Relaxed structures: P4/mbm Ta3B2(100) on Fm-3m TiN(100)

4 cells of Ta3B2(100) on 9 of TiN(100), with [012] along [011]; the film is strained by +2.9% and −3.2% in the plane and +0.3% along its normal. The learned potential PET-MAD placed the film on the substrate, for up to three pairs of terminations. DFT then relaxed up to 6 Å on each side of the interface, with the rest of the substrate held and the rest of the film rigid, and the same atoms of each slab alone.

The interface (32 B, 54 N, 48 Ta and 54 Ti atoms), relaxed in r2SCAN+rVV10:
188
Lattice="8.9787 0 0 0 8.9787 0 0 0 38.4" pbc="T T F"
N 0.001 0 7.163
N 2.994 0 7.163
N 5.987 0 7.163
N 0.001 2.993 7.163
N 2.994 2.993 7.163
N 5.987 2.993 7.163
N 0.001 5.985 7.163
N 2.994 5.985 7.163
N 5.987 5.985 7.163
Ti 1.496 1.494 7.346
Ti 4.489 1.494 7.346
Ti 7.482 1.494 7.346
Ti 1.496 4.487 7.346
Ti 4.489 4.487 7.346
Ti 7.482 4.487 7.346
Ti 1.496 7.48 7.346
Ti 4.489 7.48 7.346
Ti 7.482 7.48 7.346
N 1.496 1.495 9.327
N 4.489 1.495 9.327
N 7.482 1.495 9.327
Ti 2.991 2.991 9.347
Ti 5.984 2.991 9.347
Ti 8.976 2.991 9.347
N 1.496 4.488 9.327
N 4.489 4.488 9.327
N 7.482 4.488 9.327
Ti 2.991 5.984 9.347
Ti 5.984 5.984 9.347
Ti 8.976 5.984 9.347
N 1.496 7.481 9.327
N 4.489 7.481 9.327
N 7.482 7.481 9.327
Ti 2.991 8.977 9.347
Ti 5.984 8.977 9.347
Ti 8.976 8.977 9.347
Ti 1.494 1.496 11.427
Ti 4.487 1.496 11.427
Ti 7.48 1.496 11.427
Ti 1.494 4.489 11.427
Ti 4.487 4.489 11.427
Ti 7.48 4.489 11.427
Ti 1.494 7.482 11.427
Ti 4.487 7.482 11.427
Ti 7.48 7.482 11.427
N -0.001 2.992 11.457
N 2.992 2.992 11.457
N 5.985 2.992 11.457
N -0.001 5.984 11.457
N 2.992 5.984 11.457
N 5.985 5.984 11.457
N -0.001 8.977 11.457
N 2.992 8.977 11.457
N 5.985 8.977 11.457
N 4.486 1.498 13.521
N 7.487 1.488 13.548
Ti 5.99 3 13.513
N 7.482 4.487 13.543
Ti 0.014 5.97 13.525
N 1.496 7.481 13.543
N 4.496 7.476 13.548
N 7.477 7.485 13.549
Ti 2.984 8.972 13.513
Ti 5.958 0.025 13.58
N 1.494 1.504 13.552
Ti 3.006 2.978 13.594
Ti 8.966 3.016 13.594
N 1.501 4.483 13.559
N 4.48 4.49 13.552
Ti 5.994 5.948 13.59
Ti 2.967 5.996 13.594
Ti 0.036 8.968 13.59
Ti 7.544 7.419 15.549
N 2.998 0.006 15.627
Ti 4.489 1.495 15.611
N 5.978 2.986 15.627
N 6.005 8.958 15.636
Ti 1.523 1.435 15.692
Ti 7.437 1.506 15.665
N 0.01 2.982 15.66
N 2.98 3.004 15.651
Ti 1.437 4.547 15.651
Ti 4.549 4.461 15.692
Ti 7.473 4.507 15.664
N 0 5.984 15.677
N 3.002 5.974 15.66
N 5.992 6.008 15.725
Ti 1.477 7.49 15.664
Ti 4.478 7.526 15.664
N 8.955 8.971 15.726
Ti 5.901 0.084 17.611
Ti 3.091 2.894 17.65
Ti 8.715 2.984 17.643
Ti 3.001 6.248 17.643
N 1.513 1.538 17.835
N 4.505 1.48 17.754
N 7.417 1.466 17.822
N 7.441 4.442 17.818
N 4.447 4.472 17.834
Ti 5.988 5.764 17.798
N 1.542 7.522 17.818
N 4.519 7.547 17.822
Ti 0.221 8.975 17.799
N 1.623 4.361 18.121
Ti 3.086 0.074 18.448
Ti 5.911 2.899 18.448
Ti 0.311 5.675 18.772
N 7.309 7.655 18.858
Ta 1.198 2.67 19.747
Ta 3.316 4.788 19.747
Ta 7.548 0.628 19.819
Ta 5.358 7.416 19.818
B 8.366 4.546 20.643
B 1.44 6.599 20.643
B 6.047 2.311 20.672
B 3.675 8.918 20.672
Ta 8.03 6.934 20.901
Ta 1.266 0.14 21.026
Ta 3.603 2.383 21.005
Ta 5.847 4.72 21.026
Ta 5.795 0.192 21.903
Ta 8.117 2.439 21.87
Ta 1.366 4.62 21.887
Ta 3.547 6.848 21.87
B 8.194 0.03 22.247
B 5.956 6.771 22.247
B 1.507 2.228 22.251
B 3.759 4.48 22.251
Ta 3.215 0.496 22.97
Ta 5.49 2.771 22.97
Ta 7.726 5.003 22.953
Ta 0.983 7.239 22.953
B 7.252 1 23.639
B 4.986 7.713 23.639
B 0.524 3.226 23.651
B 2.76 5.463 23.651
Ta 7.392 7.573 24.047
Ta 0.66 0.836 24.059
Ta 2.921 3.066 24.067
Ta 5.151 5.326 24.059
Ta 0.667 5.319 24.946
Ta 5.154 0.833 24.95
Ta 7.401 3.081 24.959
Ta 2.906 7.564 24.959
B 2.753 0.987 25.384
B 4.998 3.231 25.384
B 7.243 5.476 25.384
B 0.509 7.721 25.384
Ta 7.726 0.506 26.06
Ta 0.992 2.751 26.06
Ta 3.237 4.995 26.06
Ta 5.481 7.24 26.06
B 3.722 0.02 26.719
B 5.967 2.264 26.719
B 8.212 4.509 26.719
B 1.478 6.754 26.719
Ta 1.307 0.19 27.16
Ta 3.551 2.435 27.16
Ta 5.796 4.68 27.16
Ta 8.041 6.924 27.16
Ta 5.815 0.17 28.037
Ta 8.06 2.415 28.037
Ta 1.326 4.66 28.037
Ta 3.571 6.904 28.037
B 8.207 0.022 28.522
B 1.473 2.267 28.522
B 3.717 4.511 28.522
B 5.962 6.756 28.522
Ta 3.241 0.501 29.1
Ta 5.486 2.746 29.1
Ta 7.73 4.99 29.1
Ta 0.996 7.235 29.1
B 7.208 1.021 29.81
B 0.474 3.265 29.81
B 2.719 5.51 29.81
B 4.963 7.755 29.81
Ta 0.643 0.853 30.319
Ta 2.888 3.098 30.319
Ta 5.133 5.342 30.319
Ta 7.377 7.587 30.319
Ta 5.093 0.892 31.073
Ta 7.338 3.136 31.073
Ta 0.604 5.381 31.073
Ta 2.848 7.626 31.073
B 2.793 0.946 31.272
B 5.038 3.191 31.272
B 7.282 5.435 31.272
B 0.548 7.68 31.272

The strained slab of P4/mbm Ta3B2(100) alone (32 B and 48 Ta atoms), relaxed in r2SCAN+rVV10:
80
Lattice="8.9787 0 0 0 8.9787 0 0 0 25.6" pbc="T T F"
Ta 7.636 0.595 7.101
Ta 0.904 2.852 7.1
Ta 3.146 5.084 7.101
Ta 5.396 7.339 7.1
B 6.065 2.175 7.911
B 8.307 4.417 7.911
B 1.576 6.664 7.911
B 3.817 8.907 7.911
Ta 1.365 0.139 8.117
Ta 3.612 2.381 8.116
Ta 5.854 4.629 8.118
Ta 8.101 6.871 8.116
Ta 5.868 0.126 9.102
Ta 8.113 2.369 9.102
Ta 1.379 4.615 9.103
Ta 3.623 6.859 9.102
B 1.534 2.215 9.4
B 3.779 4.458 9.4
B 6.024 6.704 9.4
B 8.268 8.948 9.4
Ta 3.241 0.507 10.157
Ta 5.486 2.752 10.157
Ta 7.73 4.996 10.157
Ta 0.997 7.241 10.157
B 7.263 0.975 10.882
B 0.529 3.219 10.882
B 2.774 5.464 10.882
B 5.018 7.708 10.882
Ta 0.686 0.817 11.245
Ta 2.931 3.062 11.245
Ta 5.176 5.307 11.245
Ta 7.42 7.551 11.245
Ta 5.172 0.821 12.155
Ta 7.417 3.066 12.155
Ta 0.683 5.31 12.155
Ta 2.927 7.555 12.155
B 2.776 0.97 12.587
B 5.021 3.215 12.587
B 7.266 5.46 12.587
B 0.532 7.704 12.587
Ta 7.749 0.489 13.264
Ta 1.015 2.734 13.264
Ta 3.26 4.979 13.264
Ta 5.504 7.223 13.264
B 3.745 0.003 13.923
B 5.99 2.248 13.923
B 8.235 4.493 13.923
B 1.501 6.737 13.923
Ta 1.33 0.174 14.364
Ta 3.574 2.419 14.364
Ta 5.819 4.663 14.364
Ta 8.064 6.908 14.364
Ta 5.838 0.154 15.241
Ta 8.083 2.398 15.241
Ta 1.349 4.643 15.241
Ta 3.594 6.888 15.241
B 8.23 0.006 15.725
B 1.496 2.25 15.725
B 3.74 4.495 15.725
B 5.985 6.74 15.725
Ta 3.264 0.485 16.303
Ta 5.508 2.729 16.303
Ta 7.753 4.974 16.303
Ta 1.019 7.219 16.303
B 7.231 1.004 17.014
B 0.497 3.249 17.014
B 2.741 5.494 17.014
B 4.986 7.738 17.014
Ta 0.666 0.837 17.522
Ta 2.911 3.081 17.522
Ta 5.156 5.326 17.522
Ta 7.401 7.571 17.522
Ta 5.116 0.875 18.277
Ta 7.361 3.12 18.277
Ta 0.627 5.365 18.277
Ta 2.871 7.609 18.277
B 2.816 0.93 18.475
B 5.061 3.174 18.475
B 7.306 5.419 18.475
B 0.571 7.664 18.475

The interface (32 B, 54 N, 48 Ta and 54 Ti atoms), relaxed in r2SCAN+rVV10:
188
Lattice="8.9787 0 0 0 8.9787 0 0 0 38.4" pbc="T T F"
N 0.001 0 7.299
N 2.994 0 7.299
N 5.987 0 7.299
N 0.001 2.993 7.299
N 2.994 2.993 7.299
N 5.987 2.993 7.299
N 0.001 5.985 7.299
N 2.994 5.985 7.299
N 5.987 5.985 7.299
Ti 1.496 1.494 7.482
Ti 4.489 1.494 7.482
Ti 7.482 1.494 7.482
Ti 1.496 4.487 7.482
Ti 4.489 4.487 7.482
Ti 7.482 4.487 7.482
Ti 1.496 7.48 7.482
Ti 4.489 7.48 7.482
Ti 7.482 7.48 7.482
N 1.496 1.495 9.463
N 4.489 1.495 9.463
N 7.482 1.495 9.463
Ti 2.991 2.991 9.483
Ti 5.984 2.991 9.483
Ti 8.976 2.991 9.483
N 1.496 4.488 9.463
N 4.489 4.488 9.463
N 7.482 4.488 9.463
Ti 2.991 5.984 9.483
Ti 5.984 5.984 9.483
Ti 8.976 5.984 9.483
N 1.496 7.481 9.463
N 4.489 7.481 9.463
N 7.482 7.481 9.463
Ti 2.991 8.977 9.483
Ti 5.984 8.977 9.483
Ti 8.976 8.977 9.483
Ti 1.494 1.496 11.563
Ti 4.487 1.496 11.563
Ti 7.48 1.496 11.563
N -0.001 2.992 11.592
N 2.992 2.992 11.592
N 5.985 2.992 11.592
Ti 1.494 4.489 11.563
Ti 4.487 4.489 11.563
Ti 7.48 4.489 11.563
N -0.001 5.984 11.592
N 2.992 5.984 11.592
N 5.985 5.984 11.592
Ti 1.494 7.482 11.563
Ti 4.487 7.482 11.563
Ti 7.48 7.482 11.563
N -0.001 8.977 11.592
N 2.992 8.977 11.592
N 5.985 8.977 11.592
Ti 0.022 0.01 13.644
Ti 5.982 5.971 13.645
Ti 2.983 0.007 13.718
Ti 5.989 0.003 13.708
N 1.506 1.494 13.674
N 4.501 1.49 13.69
N 7.482 1.491 13.681
Ti 0.008 2.96 13.715
Ti 3.018 2.976 13.713
Ti 5.985 3.009 13.719
N 1.509 4.484 13.69
N 4.5 4.486 13.674
N 7.501 4.488 13.678
Ti 0.002 5.992 13.714
Ti 3.034 5.985 13.715
N 1.505 7.47 13.677
N 4.501 7.489 13.681
N 7.488 7.483 13.661
Ti 1.537 4.466 15.717
N 0 8.961 15.749
N 5.998 0.002 15.775
Ti 1.477 1.461 15.781
Ti 4.477 1.522 15.831
Ti 7.546 1.458 15.796
N 0.025 3.001 15.823
N 6.021 2.974 15.789
Ti 4.54 4.519 15.783
Ti 7.49 4.54 15.802
N 0.04 5.962 15.785
N 3.002 5.974 15.825
N 6.021 6.001 15.752
Ti 4.545 7.432 15.795
Ti 1.463 7.491 15.799
Ti 7.514 7.466 15.763
N 3.025 8.959 15.787
N 3.001 2.998 15.9
Ti 6.06 3.246 17.802
Ti 8.891 6.112 17.821
Ti 2.764 8.933 17.801
Ti 6.079 8.909 17.793
N 1.47 1.422 17.941
N 7.467 1.462 17.942
Ti 0.017 2.739 17.877
N 4.59 4.53 17.936
N 7.604 4.534 17.91
Ti 3.273 5.977 17.878
N 1.483 7.396 17.909
N 4.554 7.514 17.945
N 7.497 7.499 17.905
N 4.549 1.421 18.035
Ti 3.141 2.866 18.015
N 1.532 4.513 18.744
Ti 6.11 5.997 18.663
Ti 0.01 8.891 18.679
Ta 8.485 4.331 19.948
Ta 6.425 1.836 19.97
Ta 1.727 6.566 19.951
Ta 4.215 8.654 19.962
B 6.194 4.224 20.398
B 8.48 6.566 20.406
B 1.841 8.849 20.398
B 4.011 2.07 20.481
Ta 2.276 3.802 20.687
Ta 0.075 1.641 20.898
Ta 4.428 6.002 20.896
Ta 6.759 8.28 20.892
B 4.96 1.115 21.701
B 7.206 3.327 21.657
B 0.469 5.601 21.697
B 2.746 7.845 21.656
Ta 2.562 1.28 22.085
Ta 4.797 3.513 22.09
Ta 7.006 5.77 22.051
Ta 0.302 8.045 22.054
Ta 7.07 1.254 22.931
Ta 0.339 3.499 22.919
Ta 2.575 5.737 22.92
Ta 4.818 7.985 22.93
B 2.705 3.371 23.34
B 7.207 7.845 23.346
B 0.482 1.111 23.355
B 4.963 5.595 23.354
Ta 8.972 6.08 24.043
Ta 4.494 1.582 24.062
Ta 6.736 3.826 24.052
Ta 2.248 8.319 24.051
B 8.494 2.076 24.71
B 1.759 4.317 24.702
B 4 6.56 24.71
B 6.247 8.807 24.718
Ta 1.918 1.913 25.142
Ta 4.162 4.158 25.142
Ta 6.407 6.402 25.142
Ta 8.652 8.647 25.142
Ta 6.407 1.911 26.04
Ta 8.652 4.156 26.04
Ta 1.918 6.401 26.04
Ta 4.163 8.646 26.04
B 4.005 2.068 26.466
B 6.25 4.313 26.466
B 8.495 6.558 26.466
B 1.761 8.802 26.466
Ta 0.006 1.58 27.12
Ta 2.251 3.825 27.12
Ta 4.496 6.069 27.12
Ta 6.74 8.314 27.12
B 4.967 1.107 27.814
B 7.212 3.351 27.814
B 0.478 5.596 27.814
B 2.723 7.84 27.814
Ta 2.583 1.247 28.242
Ta 4.827 3.492 28.242
Ta 7.072 5.737 28.242
Ta 0.338 7.981 28.242
Ta 7.054 1.266 29.086
Ta 0.32 3.51 29.086
Ta 2.564 5.755 29.086
Ta 4.809 8 29.086
B 0.54 1.045 29.474
B 2.785 3.29 29.474
B 5.03 5.534 29.474
B 7.275 7.779 29.474
Ta 4.495 1.581 30.356
Ta 6.74 3.825 30.356
Ta 0.006 6.07 30.356
Ta 2.251 8.315 30.356
B 8.571 1.993 30.673
B 1.837 4.237 30.673
B 4.082 6.482 30.673
B 6.326 8.727 30.673
Ta 1.798 2.033 31.154
Ta 4.043 4.277 31.154
Ta 6.288 6.522 31.154
Ta 8.532 8.767 31.154

The strained slab of P4/mbm Ta3B2(100) alone (32 B and 48 Ta atoms), relaxed in r2SCAN+rVV10:
80
Lattice="8.9787 0 0 0 8.9787 0 0 0 25.6" pbc="T T F"
Ta 6.612 1.912 7.214
Ta 8.857 4.157 7.214
Ta 2.123 6.402 7.214
Ta 4.368 8.647 7.214
B 4.405 1.875 7.683
B 6.65 4.12 7.683
B 8.895 6.364 7.683
B 2.161 8.609 7.683
Ta 0.322 1.469 8.028
Ta 2.567 3.713 8.028
Ta 4.812 5.958 8.028
Ta 7.056 8.203 8.028
B 5.327 0.954 8.918
B 7.571 3.198 8.918
B 0.837 5.443 8.918
B 3.082 7.688 8.918
Ta 2.847 1.189 9.272
Ta 5.091 3.434 9.272
Ta 7.336 5.678 9.272
Ta 0.602 7.923 9.272
Ta 7.376 1.149 10.134
Ta 0.642 3.394 10.134
Ta 2.887 5.638 10.134
Ta 5.131 7.883 10.134
B 0.77 1.021 10.555
B 3.015 3.266 10.555
B 5.259 5.51 10.555
B 7.504 7.755 10.555
Ta 4.788 1.492 11.258
Ta 7.032 3.737 11.258
Ta 0.298 5.982 11.258
Ta 2.543 8.227 11.258
B 8.791 1.978 11.92
B 2.057 4.223 11.92
B 4.302 6.468 11.92
B 6.547 8.712 11.92
Ta 2.217 1.819 12.352
Ta 4.461 4.064 12.352
Ta 6.706 6.309 12.352
Ta 8.951 8.554 12.352
Ta 6.706 1.818 13.25
Ta 8.951 4.063 13.25
Ta 2.217 6.307 13.25
Ta 4.462 8.552 13.25
B 4.304 1.975 13.676
B 6.549 4.219 13.676
B 8.793 6.464 13.676
B 2.059 8.709 13.676
Ta 0.305 1.486 14.33
Ta 2.55 3.731 14.33
Ta 4.794 5.976 14.33
Ta 7.039 8.22 14.33
B 5.266 1.013 15.024
B 7.511 3.257 15.024
B 0.777 5.502 15.024
B 3.022 7.747 15.024
Ta 2.881 1.153 15.452
Ta 5.126 3.398 15.452
Ta 7.371 5.643 15.452
Ta 0.637 7.888 15.452
Ta 7.353 1.172 16.296
Ta 0.619 3.417 16.296
Ta 2.863 5.662 16.296
Ta 5.108 7.906 16.296
B 0.839 0.951 16.684
B 3.084 3.196 16.684
B 5.329 5.441 16.684
B 7.573 7.685 16.684
Ta 4.794 1.487 17.566
Ta 7.039 3.732 17.566
Ta 0.305 5.976 17.566
Ta 2.55 8.221 17.566
B 8.87 1.899 17.883
B 2.136 4.144 17.883
B 4.38 6.388 17.883
B 6.625 8.633 17.883
Ta 2.097 1.939 18.364
Ta 4.342 4.184 18.364
Ta 6.587 6.428 18.364
Ta 8.831 8.673 18.364

The interface (32 B, 54 N, 48 Ta and 54 Ti atoms), relaxed in r2SCAN+rVV10:
188
Lattice="8.9787 0 0 0 8.9787 0 0 0 38.4" pbc="T T F"
N 0.001 0 7.233
N 2.994 0 7.233
N 5.987 0 7.233
N 0.001 2.993 7.233
N 2.994 2.993 7.233
N 5.987 2.993 7.233
N 0.001 5.985 7.233
N 2.994 5.985 7.233
N 5.987 5.985 7.233
Ti 1.496 1.494 7.416
Ti 4.489 1.494 7.416
Ti 7.482 1.494 7.416
Ti 1.496 4.487 7.416
Ti 4.489 4.487 7.416
Ti 7.482 4.487 7.416
Ti 1.496 7.48 7.416
Ti 4.489 7.48 7.416
Ti 7.482 7.48 7.416
N 1.496 1.495 9.396
N 4.489 1.495 9.396
N 7.482 1.495 9.396
Ti 2.991 2.991 9.417
Ti 5.984 2.991 9.417
Ti 8.976 2.991 9.417
N 1.496 4.488 9.396
N 4.489 4.488 9.396
N 7.482 4.488 9.396
Ti 2.991 5.984 9.417
Ti 5.984 5.984 9.417
Ti 8.976 5.984 9.417
N 1.496 7.481 9.396
N 4.489 7.481 9.396
N 7.482 7.481 9.396
Ti 2.991 8.977 9.417
Ti 5.984 8.977 9.417
Ti 8.976 8.977 9.417
Ti 1.494 1.496 11.497
Ti 4.487 1.496 11.497
Ti 7.48 1.496 11.497
N -0.001 2.992 11.526
N 2.992 2.992 11.526
N 5.985 2.992 11.526
Ti 1.494 4.489 11.497
Ti 4.487 4.489 11.497
Ti 7.48 4.489 11.497
N -0.001 5.984 11.526
N 2.992 5.984 11.526
N 5.985 5.984 11.526
Ti 1.494 7.482 11.497
Ti 4.487 7.482 11.497
Ti 7.48 7.482 11.497
N -0.001 8.977 11.526
N 2.992 8.977 11.526
N 5.985 8.977 11.526
Ti 2.986 0.004 13.626
Ti 5.982 0.013 13.626
Ti 8.966 0.003 13.626
N 1.492 1.499 13.616
N 4.482 1.507 13.607
N 7.487 1.501 13.636
Ti 2.988 3.004 13.627
Ti 5.99 2.988 13.634
N 1.49 4.482 13.636
N 4.49 4.495 13.592
N 7.473 4.497 13.61
Ti 0.003 5.98 13.634
Ti 2.978 5.987 13.626
Ti 5.98 5.989 13.577
N 1.484 7.487 13.607
N 4.487 7.482 13.591
N 7.474 7.48 13.592
Ti 8.976 2.993 13.655
N 2.991 0 15.695
N 5.982 0.022 15.702
Ti 1.476 1.515 15.714
Ti 4.502 1.514 15.723
N 5.987 2.996 15.725
N 8.964 3.006 15.745
Ti 4.487 4.536 15.677
N 2.969 5.988 15.702
N 5.984 5.986 15.698
N 8.974 5.982 15.725
Ti 1.477 7.468 15.723
Ti 4.503 7.467 15.683
Ti 7.433 7.482 15.678
Ti 7.509 1.505 15.756
N 3 3.006 15.766
Ti 1.486 4.461 15.755
Ti 7.457 4.513 15.756
N 8.964 8.97 15.765
Ti 2.916 0.075 17.678
Ti 5.9 3.17 17.731
Ti 8.799 6.07 17.731
Ti 0.102 2.889 17.789
N 4.491 4.512 17.776
Ti 3.114 6.037 17.75
N 7.458 7.478 17.776
N 4.414 7.555 17.761
Ti 5.933 8.855 17.751
N 4.553 1.532 17.912
Ti 3.033 2.926 17.872
N 7.476 4.494 17.906
N 1.459 7.416 17.912
Ti 0.065 8.936 17.871
N 1.527 1.463 17.959
N 7.449 1.501 18.107
N 1.49 4.522 18.109
Ti 5.862 6.107 18.279
B 8.061 1.525 19.521
B 1.465 3.906 19.523
B 3.811 5.968 19.919
B 6 8.158 19.919
Ta 5.719 1.583 19.982
Ta 7.813 4.155 19.988
Ta 1.407 6.248 19.981
Ta 3.751 8.217 20.043
Ta 1.419 1.57 20.506
Ta 3.688 3.831 20.822
Ta 8.137 8.28 20.822
Ta 5.893 6.075 20.999
B 3.757 1.41 21.3
B 1.579 8.21 21.3
B 5.995 3.684 21.367
B 8.284 5.974 21.367
Ta 7.772 1.967 21.864
Ta 1.022 4.196 21.865
Ta 3.26 6.444 22.044
Ta 5.524 8.708 22.044
B 0.562 0.213 22.527
B 2.777 2.427 22.527
B 5.043 4.648 22.671
B 7.321 6.926 22.67
Ta 2.928 0.061 23.066
Ta 5.184 2.276 23.066
Ta 7.458 4.51 23.091
Ta 0.713 6.784 23.066
Ta 7.473 0.042 23.933
Ta 0.715 2.274 23.896
Ta 2.947 4.495 23.933
Ta 5.213 6.756 23.976
B 5.045 0.19 24.395
B 7.295 2.429 24.356
B 0.56 4.673 24.356
B 2.799 6.923 24.395
Ta 3.282 1.952 25.059
Ta 5.526 4.197 25.059
Ta 7.771 6.442 25.059
Ta 1.037 8.686 25.059
B 8.253 1.472 25.737
B 1.519 3.716 25.737
B 3.764 5.961 25.737
B 6.008 8.206 25.737
Ta 5.851 1.626 26.148
Ta 8.096 3.871 26.148
Ta 1.362 6.116 26.148
Ta 3.607 8.36 26.148
Ta 1.359 1.63 27.05
Ta 3.604 3.874 27.05
Ta 5.848 6.119 27.05
Ta 8.093 8.364 27.05
B 3.757 1.475 27.444
B 6.002 3.72 27.444
B 8.247 5.965 27.444
B 1.513 8.209 27.444
Ta 7.781 1.943 28.149
Ta 1.047 4.188 28.149
Ta 3.291 6.432 28.149
Ta 5.536 8.677 28.149
B 0.518 0.226 28.876
B 2.763 2.47 28.876
B 5.007 4.715 28.876
B 7.252 6.96 28.876
Ta 2.91 0.077 29.207
Ta 5.155 2.322 29.207
Ta 7.4 4.566 29.207
Ta 0.666 6.811 29.207
Ta 7.418 0.057 30.155
Ta 0.684 2.302 30.155
Ta 2.929 4.546 30.155
Ta 5.174 6.791 30.155
B 4.975 0.256 30.355
B 7.22 2.501 30.355
B 0.486 4.745 30.355
B 2.73 6.99 30.355
Ta 3.384 1.849 31.193
Ta 5.628 4.094 31.193
Ta 7.873 6.338 31.193
Ta 1.139 8.583 31.193

The strained slab of P4/mbm Ta3B2(100) alone (32 B and 48 Ta atoms), relaxed in r2SCAN+rVV10:
80
Lattice="8.9787 0 0 0 8.9787 0 0 0 25.6" pbc="T T F"
B 8.226 1.5 7.071
B 1.492 3.744 7.071
B 3.737 5.989 7.071
B 5.982 8.233 7.071
Ta 5.937 1.544 7.312
Ta 8.182 3.789 7.312
Ta 1.448 6.034 7.313
Ta 3.692 8.278 7.312
Ta 1.377 1.615 8.07
Ta 3.621 3.86 8.069
Ta 5.866 6.105 8.069
Ta 8.111 8.349 8.07
B 3.785 1.451 8.543
B 6.03 3.696 8.543
B 8.274 5.941 8.543
B 1.54 8.185 8.543
Ta 7.753 1.973 9.277
Ta 1.019 4.218 9.277
Ta 3.264 6.462 9.277
Ta 5.508 8.707 9.277
B 0.542 0.205 9.86
B 2.787 2.45 9.86
B 5.031 4.694 9.86
B 7.276 6.939 9.86
Ta 2.916 0.076 10.343
Ta 5.161 2.321 10.343
Ta 7.405 4.565 10.343
Ta 0.671 6.81 10.343
Ta 7.442 0.039 11.225
Ta 0.708 2.284 11.225
Ta 2.953 4.529 11.225
Ta 5.197 6.773 11.225
B 5.023 0.213 11.663
B 7.268 2.458 11.663
B 0.533 4.703 11.663
B 2.778 6.947 11.663
Ta 3.264 1.973 12.341
Ta 5.508 4.217 12.341
Ta 7.753 6.462 12.341
Ta 1.019 8.707 12.341
B 8.235 1.492 13.018
B 1.501 3.737 13.018
B 3.746 5.981 13.018
B 5.99 8.226 13.018
Ta 5.833 1.647 13.429
Ta 8.078 3.891 13.429
Ta 1.344 6.136 13.429
Ta 3.589 8.381 13.429
Ta 1.341 1.65 14.331
Ta 3.586 3.895 14.331
Ta 5.83 6.139 14.331
Ta 8.075 8.384 14.331
B 3.739 1.496 14.725
B 5.984 3.74 14.725
B 8.229 5.985 14.725
B 1.495 8.23 14.725
Ta 7.763 1.963 15.431
Ta 1.029 4.208 15.431
Ta 3.273 6.453 15.431
Ta 5.518 8.697 15.431
B 0.5 0.246 16.157
B 2.745 2.491 16.157
B 4.989 4.736 16.157
B 7.234 6.98 16.157
Ta 2.892 0.097 16.488
Ta 5.137 2.342 16.488
Ta 7.382 4.587 16.488
Ta 0.648 6.832 16.488
Ta 7.4 0.077 17.436
Ta 0.666 2.322 17.436
Ta 2.911 4.567 17.436
Ta 5.156 6.812 17.436
B 4.957 0.276 17.636
B 7.202 2.521 17.636
B 0.468 4.766 17.636
B 2.712 7.01 17.636
Ta 3.366 1.869 18.474
Ta 5.61 4.114 18.474
Ta 7.855 6.359 18.474
Ta 1.121 8.604 18.474
